Relaxed surfaces of CoSSb (Pbca)

Miller indices refer to the conventional cell with roughly a = 5.8 Å, b = 5.9 Å, c = 11.7 Å. A slab's termination, or an adsorbate's site, needn't be the most stable one. Unless it was free, the lattice is the bulk crystal's, which may come from another functional.

A (001) slab (8 Co, 8 S and 8 Sb atoms), relaxed in r2SCAN:
24
Lattice="5.8216 0 0 0 5.9472 0 0 0 24.4035" pbc="T T F"
S 2.081 2.038 7.227
S 0.83 5.012 7.227
Co 0.188 1.078 7.868
Co 2.723 4.052 7.868
Sb 3.628 0.409 8.396
Sb 5.104 3.382 8.396
Sb 0.709 0.29 10.132
Sb 2.202 3.264 10.132
Co 3.01 1.003 10.849
Co 5.722 3.976 10.849
S 5.06 1.869 11.436
S 3.672 4.843 11.436
S 2.149 1.104 12.968
S 0.762 4.078 12.968
Co 0.1 1.971 13.555
Co 2.811 4.945 13.555
Sb 3.62 2.684 14.271
Sb 5.113 5.657 14.271
Sb 0.717 2.565 16.007
Sb 2.193 5.539 16.007
Co 3.099 1.895 16.535
Co 5.633 4.869 16.535
S 4.991 0.935 17.176
S 3.741 3.909 17.176

A (001) slab (8 Co, 8 S and 8 Sb atoms), relaxed in r2SCAN:
24
Lattice="5.8216 0 0 0 5.9472 0 0 0 24.2917" pbc="T T F"
Sb 2.156 0.007 7.235
Sb 0.755 2.98 7.235
Co 2.936 2.151 8.267
Co 5.796 5.124 8.267
S 5.044 1.279 8.388
S 3.688 4.252 8.388
S 2.094 1.677 10.08
S 0.817 4.65 10.08
Co 0.091 0.763 10.568
Co 2.82 3.737 10.568
Sb 3.623 0.07 11.335
Sb 5.109 3.044 11.335
Sb 0.713 0.07 12.957
Sb 2.198 3.044 12.957
Co 3.001 0.763 13.723
Co 5.731 3.737 13.723
S 5.005 1.677 14.212
S 3.727 4.65 14.212
S 2.134 1.279 15.903
S 0.777 4.252 15.903
Co 0.025 2.151 16.025
Co 2.885 5.124 16.025
Sb 5.067 0.007 17.056
Sb 3.665 2.98 17.056

A (010) slab (16 Co, 16 S and 16 Sb atoms), relaxed in r2SCAN:
48
Lattice="5.8216 0 0 0 11.6427 0 0 0 25.5817" pbc="T T F"
Sb 0.862 8.026 7.081
Sb 3.773 9.439 7.081
Co 3 7.129 7.984
Co 0.089 10.335 7.984
S 5.035 0.699 8.111
S 2.125 5.123 8.111
S 5.089 6.559 8.49
S 2.178 10.906 8.49
Co 3.085 1.214 9.057
Co 0.174 4.607 9.057
Sb 0.737 2.105 9.5
Sb 3.648 3.716 9.5
Sb 2.194 7.961 10.083
Sb 5.105 9.503 10.083
Co 5.771 7.084 10.786
Co 2.86 10.381 10.786
S 3.723 0.748 11.029
S 0.813 5.074 11.029
S 3.682 6.558 11.625
S 0.771 10.906 11.625
Co 5.747 1.345 11.848
Co 2.836 4.477 11.848
Sb 2.209 2.1 12.527
Sb 5.12 3.722 12.527
Sb 0.702 7.921 13.055
Sb 3.613 9.543 13.055
Co 2.986 7.166 13.733
Co 0.075 10.298 13.733
S 5.051 0.736 13.957
S 2.14 5.085 13.957
S 5.009 6.569 14.553
S 2.098 10.895 14.553
Co 2.961 1.262 14.796
Co 0.051 4.559 14.796
Sb 0.717 2.14 15.499
Sb 3.627 3.682 15.499
Sb 2.173 7.927 16.082
Sb 5.084 9.538 16.082
Co 5.647 7.036 16.524
Co 2.737 10.428 16.524
S 3.643 0.737 17.092
S 0.733 5.084 17.092
S 3.697 6.52 17.471
S 0.786 10.944 17.471
Co 5.732 1.308 17.598
Co 2.822 4.514 17.598
Sb 2.048 2.204 18.501
Sb 4.959 3.617 18.501

A (100) slab (16 Co, 16 S and 16 Sb atoms), relaxed in r2SCAN:
48
Lattice="5.9472 0 0 0 11.6427 0 0 0 24.5485" pbc="T T F"
S 1.911 0.662 7.228
Sb 3.136 3.614 7.203
S 1.063 6.484 7.228
Sb 5.785 9.436 7.203
Co 3.87 1.36 7.973
Co 5.051 7.181 7.973
Co 1.006 4.505 8.163
Co 1.967 10.327 8.163
Sb 0.267 2.093 8.525
Sb 2.706 7.914 8.525
S 4.765 5.043 8.619
S 4.156 10.865 8.619
S 1.856 5.099 10.072
S 1.118 10.92 10.072
Sb 3.24 2.151 10.154
Sb 5.681 7.973 10.154
Co 3.947 4.506 10.743
Co 4.973 10.327 10.743
Co 0.964 1.366 10.892
Co 2.01 7.187 10.892
Sb 0.279 3.752 11.5
Sb 2.694 9.573 11.5
S 4.813 0.783 11.586
S 4.107 6.605 11.586
S 1.84 0.783 12.963
Sb 3.253 3.752 13.049
S 1.134 6.605 12.963
Sb 5.668 9.573 13.049
Co 3.938 1.366 13.657
Co 4.983 7.187 13.657
Co 0.974 4.506 13.806
Co 2 10.327 13.806
Sb 0.266 2.151 14.395
Sb 2.708 7.973 14.395
S 4.829 5.099 14.476
S 4.091 10.92 14.476
S 1.791 5.043 15.929
S 1.182 10.865 15.929
Sb 3.241 2.093 16.023
Sb 5.68 7.914 16.023
Co 3.98 4.505 16.385
Co 4.941 10.327 16.385
Co 0.896 1.36 16.576
Co 2.078 7.181 16.576
S 4.884 0.662 17.321
Sb 0.162 3.614 17.346
S 4.036 6.484 17.321
Sb 2.812 9.436 17.346
